Relaxed structures: Fm-3m Pt(100) on Fm-3m Au(100)

10 cells of Pt(100) on 9 of Au(100), with [021] along [011]; the film is strained by −0.9% and −0.9% in the plane and +1.5% along its normal. The learned potential PET-MAD placed the film on the substrate, for up to three pairs of terminations. DFT then relaxed up to 6 Å on each side of the interface, with the rest of the substrate held and the rest of the film rigid, and the same atoms of each slab alone.

The interface (Au54Pt60), relaxed in r2SCAN+rVV10:
114
Lattice="8.722 0 0 0 8.722 0 0 0 35.84" pbc="T T F"
Au 1.456 1.448 6.7
Au 4.364 1.448 6.7
Au 7.271 1.448 6.7
Au 1.456 4.355 6.7
Au 4.364 4.355 6.7
Au 7.271 4.355 6.7
Au 1.456 7.262 6.7
Au 4.364 7.262 6.7
Au 7.271 7.262 6.7
Au 0.001 2.9 8.737
Au 2.908 2.9 8.737
Au 5.816 2.9 8.737
Au 0.001 5.807 8.737
Au 2.908 5.807 8.737
Au 5.816 5.807 8.737
Au 0.001 8.715 8.737
Au 2.908 8.715 8.737
Au 5.816 8.715 8.737
Au 1.46 1.457 10.805
Au 4.368 1.457 10.805
Au 7.275 1.457 10.805
Au 1.46 4.364 10.805
Au 4.368 4.364 10.805
Au 7.275 4.364 10.805
Au 1.46 7.271 10.805
Au 4.368 7.271 10.805
Au 7.275 7.271 10.805
Au 0.03 2.956 12.809
Au 2.87 5.841 12.809
Au 5.867 5.796 12.81
Au 8.707 8.681 12.81
Au 2.879 0.072 12.877
Au 5.86 2.843 12.875
Au 2.983 2.949 12.876
Au 5.754 8.689 12.877
Au 0.009 5.819 12.958
Au 7.303 1.294 14.788
Au 1.435 1.624 14.788
Au 4.534 4.389 14.787
Au 4.205 7.243 14.788
Au 7.449 4.181 15.002
Au 1.648 4.539 15.004
Au 7.093 7.102 15.002
Au 1.291 7.459 15.004
Au 4.369 1.461 15.264
Au 2.29 0.518 17.073
Au 6.45 2.404 17.071
Au 0.605 2.985 17.068
Au 3.427 3.543 17.076
Au 5.896 5.228 17.064
Au 0.009 5.819 17.056
Au 2.842 6.419 17.071
Au 5.313 8.106 17.068
Au 8.136 8.653 17.068
Pt 7.784 4.079 19.129
Pt 1.749 4.87 19.131
Pt 6.993 6.765 19.128
Pt 0.958 7.556 19.13
Pt 6.145 0.67 19.249
Pt 0.012 1.457 19.238
Pt 4.372 5.816 19.238
Pt 3.586 8.406 19.249
Pt 2.602 2.243 19.252
Pt 5.159 3.227 19.252
Pt 0.011 5.816 21.12
Pt 1.76 0.552 21.209
Pt 4.373 1.454 21.226
Pt 6.986 2.358 21.209
Pt 0.857 3.214 21.186
Pt 3.47 4.069 21.21
Pt 6.131 4.97 21.185
Pt 2.614 6.663 21.185
Pt 5.275 7.564 21.207
Pt 7.887 8.419 21.184
Pt 6.126 0.582 23.182
Pt 0.012 1.455 23.17
Pt 2.62 2.327 23.182
Pt 5.245 3.207 23.182
Pt 7.862 4.084 23.171
Pt 1.743 4.944 23.171
Pt 4.373 5.816 23.17
Pt 7.002 6.687 23.17
Pt 0.883 7.548 23.17
Pt 3.501 8.423 23.182
Pt 1.756 0.582 25.148
Pt 4.373 1.454 25.148
Pt 6.989 2.326 25.148
Pt 0.884 3.199 25.148
Pt 3.5 4.071 25.148
Pt 6.117 4.943 25.148
Pt 0.012 5.815 25.148
Pt 2.628 6.687 25.148
Pt 5.245 7.56 25.148
Pt 7.862 8.432 25.148
Pt 6.117 0.581 27.136
Pt 0.011 1.453 27.136
Pt 2.628 2.326 27.136
Pt 5.245 3.198 27.136
Pt 7.861 4.07 27.136
Pt 1.756 4.942 27.136
Pt 4.372 5.814 27.136
Pt 6.989 6.687 27.136
Pt 0.884 7.559 27.136
Pt 3.5 8.431 27.136
Pt 1.755 0.583 29.075
Pt 4.371 1.455 29.075
Pt 6.988 2.327 29.075
Pt 0.882 3.2 29.075
Pt 3.499 4.072 29.075
Pt 6.116 4.944 29.075
Pt 0.01 5.816 29.075
Pt 2.627 6.688 29.075
Pt 5.243 7.561 29.075
Pt 7.86 8.433 29.075

The strained slab of Fm-3m Pt(100) alone (Pt60), relaxed in r2SCAN+rVV10:
60
Lattice="8.722 0 0 0 8.722 0 0 0 23.04" pbc="T T F"
Pt 6.123 0.58 6.627
Pt 0.017 1.451 6.627
Pt 2.634 2.323 6.626
Pt 5.251 3.196 6.626
Pt 7.867 4.068 6.626
Pt 1.762 4.941 6.626
Pt 4.378 5.813 6.626
Pt 6.995 6.685 6.627
Pt 0.89 7.557 6.627
Pt 3.506 8.429 6.627
Pt 1.762 0.579 8.565
Pt 4.379 1.451 8.565
Pt 6.995 2.323 8.565
Pt 0.89 3.195 8.565
Pt 3.506 4.067 8.565
Pt 6.123 4.939 8.565
Pt 0.018 5.812 8.565
Pt 2.635 6.684 8.565
Pt 5.251 7.556 8.565
Pt 7.868 8.428 8.566
Pt 6.124 0.577 10.539
Pt 0.018 1.449 10.539
Pt 2.635 2.321 10.539
Pt 5.251 3.194 10.539
Pt 7.868 4.066 10.539
Pt 1.763 4.938 10.539
Pt 4.379 5.81 10.539
Pt 6.996 6.682 10.539
Pt 0.891 7.555 10.539
Pt 3.507 8.427 10.539
Pt 1.764 0.576 12.511
Pt 4.38 1.449 12.511
Pt 6.997 2.321 12.511
Pt 0.891 3.193 12.511
Pt 3.508 4.065 12.511
Pt 6.124 4.937 12.511
Pt 0.019 5.81 12.511
Pt 2.636 6.682 12.511
Pt 5.252 7.554 12.511
Pt 7.869 8.426 12.511
Pt 6.124 0.576 14.499
Pt 0.019 1.448 14.499
Pt 2.635 2.32 14.499
Pt 5.252 3.192 14.499
Pt 7.869 4.064 14.499
Pt 1.763 4.937 14.499
Pt 4.38 5.809 14.499
Pt 6.997 6.681 14.499
Pt 0.891 7.553 14.499
Pt 3.508 8.425 14.499
Pt 1.762 0.578 16.438
Pt 4.379 1.45 16.438
Pt 6.995 2.322 16.438
Pt 0.89 3.194 16.438
Pt 3.506 4.066 16.438
Pt 6.123 4.939 16.438
Pt 0.018 5.811 16.438
Pt 2.634 6.683 16.438
Pt 5.251 7.555 16.438
Pt 7.867 8.427 16.438
